Relaxed surfaces of FeCo8 (I4/mmm)

Miller indices refer to the conventional cell with roughly a = 7.4 Å, c = 3.5 Å. A slab's termination, or an adsorbate's site, needn't be the most stable one. Unless it was free, the lattice is the bulk crystal's, which may come from another functional.

A (001) slab (48 Co and 6 Fe atoms, net moment 107.1 μB), relaxed in r2SCAN:
54
Lattice="7.4824 0 0 0 7.4824 0 0 0 22.9471" pbc="T T F"
Fe 0 0 7.09
Co 2.501 0 7.126
Co 4.981 0 7.126
Co 0 2.501 7.126
Co 2.492 2.492 7.117
Co 4.99 2.492 7.117
Co 0 4.981 7.126
Co 2.492 4.99 7.117
Co 4.99 4.99 7.117
Co 3.741 1.232 8.829
Co 1.264 1.264 8.832
Co 6.218 1.264 8.832
Co 1.232 3.741 8.829
Co 6.251 3.741 8.829
Co 1.264 6.218 8.832
Co 6.218 6.218 8.832
Co 3.741 6.251 8.829
Fe 3.741 3.741 8.859
Fe 0 0 10.599
Co 2.521 0 10.594
Co 4.961 0 10.594
Co 0 2.521 10.594
Co 2.471 2.471 10.597
Co 5.012 2.471 10.597
Co 0 4.961 10.594
Co 2.471 5.012 10.597
Co 5.012 5.012 10.597
Fe 3.741 3.741 12.348
Co 3.741 1.22 12.353
Co 1.271 1.271 12.35
Co 6.212 1.271 12.35
Co 1.22 3.741 12.353
Co 6.262 3.741 12.353
Co 1.271 6.212 12.35
Co 6.212 6.212 12.35
Co 3.741 6.262 12.353
Fe 0 0 14.088
Co 2.51 0 14.118
Co 4.973 0 14.118
Co 0 2.51 14.118
Co 2.477 2.477 14.115
Co 5.005 2.477 14.115
Co 0 4.973 14.118
Co 2.477 5.005 14.115
Co 5.005 5.005 14.115
Co 1.249 1.249 15.83
Co 3.741 1.24 15.821
Co 6.234 1.249 15.83
Co 1.24 3.741 15.821
Co 6.243 3.741 15.821
Co 1.249 6.234 15.83
Co 3.741 6.243 15.821
Co 6.234 6.234 15.83
Fe 3.741 3.741 15.857

A (100) slab (24 Co and 3 Fe atoms, net moment 53.2 μB), relaxed in r2SCAN:
27
Lattice="3.5228 0 0 0 7.4824 0 0 0 24.155" pbc="T T F"
Co 0 0 7.153
Co 0 2.476 7.297
Co 0 5.006 7.297
Co 1.761 1.203 8.269
Fe 1.761 3.741 8.349
Co 1.761 6.279 8.269
Co 0 0 9.517
Co 0 2.458 9.63
Co 0 5.025 9.63
Co 1.761 1.258 10.788
Co 1.761 6.224 10.788
Co 1.761 3.741 10.871
Fe 0 0 12.077
Co 0 2.518 12.077
Co 0 4.965 12.077
Co 1.761 3.741 13.284
Co 1.761 1.258 13.367
Co 1.761 6.224 13.367
Co 0 2.458 14.525
Co 0 5.025 14.525
Co 0 0 14.638
Fe 1.761 3.741 15.805
Co 1.761 1.203 15.886
Co 1.761 6.279 15.886
Co 0 2.476 16.858
Co 0 5.006 16.858
Co 0 0 17.002
